Relaxed surfaces of ZrVSi (P4/nmm)

Miller indices refer to the conventional cell with roughly a = 3.7 Å, c = 7.2 Å. A slab's termination, or an adsorbate's site, needn't be the most stable one. Unless it was free, the lattice is the bulk crystal's, which may come from another functional.

A (111) slab (12 Si, 12 V and 12 Zr atoms, net moment 2.1 μB), relaxed in r2SCAN:
36
Lattice="5.202 0 0 0 15.3727 0 0 0 21.1484" pbc="T T F"
Si 2.613 2.152 7.413
Si 5.19 9.839 7.413
Zr 0.007 2.807 7.865
Zr 2.594 10.493 7.865
V 1.291 0.064 8.23
V 3.944 0.06 8.227
V 3.859 7.747 8.227
V 1.31 7.75 8.23
Zr 2.588 4.784 8.439
Zr 0.013 12.471 8.439
Si 5.195 5.561 8.602
Si 2.608 13.248 8.602
Si 0.002 1.274 10.044
Si 2.599 8.961 10.044
Zr 2.605 1.988 10.235
Zr 5.198 9.674 10.235
V 1.301 6.806 10.574
V 3.909 6.806 10.574
V 1.3 14.493 10.574
V 3.894 14.493 10.574
Zr 5.198 3.938 10.913
Zr 2.605 11.624 10.913
Si 2.599 4.652 11.105
Si 0.002 12.338 11.105
Si 2.608 0.365 12.547
Si 5.195 8.051 12.547
Zr 0.013 1.142 12.709
Zr 2.588 8.828 12.709
V 1.31 5.862 12.918
V 3.859 5.866 12.922
V 1.291 13.548 12.918
V 3.944 13.552 12.922
Zr 2.594 3.119 13.283
Zr 0.007 10.806 13.283
Si 5.19 3.774 13.736
Si 2.613 11.46 13.736

A (111) slab with O added as an adsorbate (1 O, 12 Si, 12 V and 12 Zr atoms, net moment 3.3 μB), relaxed in r2SCAN with the first 20 atoms held:
37
Lattice="5.202 0 0 0 15.3727 0 0 0 21.1484" pbc="T T F"
Si 2.613 2.152 6.163
Si 5.19 9.839 6.163
Zr 0.007 2.807 6.615
Zr 2.594 10.493 6.615
V 1.291 0.064 6.98
V 3.944 0.06 6.977
V 3.859 7.747 6.977
V 1.31 7.75 6.98
Zr 2.588 4.784 7.189
Zr 0.013 12.471 7.189
Si 5.195 5.561 7.352
Si 2.608 13.248 7.352
Si 0.002 1.274 8.794
Si 2.599 8.961 8.794
Zr 2.605 1.988 8.985
Zr 5.198 9.674 8.985
V 1.301 6.806 9.324
V 3.909 6.806 9.324
V 1.3 14.493 9.324
V 3.894 14.493 9.324
Zr 5.198 3.948 9.644
Zr 2.592 11.628 9.66
Si 2.598 4.694 9.885
Si 5.191 12.338 9.855
Si 5.194 8.063 11.165
Si 2.594 0.359 11.301
Zr 5.197 1.159 11.448
Zr 2.589 8.73 11.558
V 1.305 5.939 11.706
V 3.869 5.932 11.71
V 1.24 13.548 11.678
V 3.893 13.548 11.655
Zr 2.598 3.125 12.01
Zr 5.196 10.788 12.017
Si 5.195 3.866 12.421
Si 2.595 11.466 12.477
O 2.591 6.912 12.652
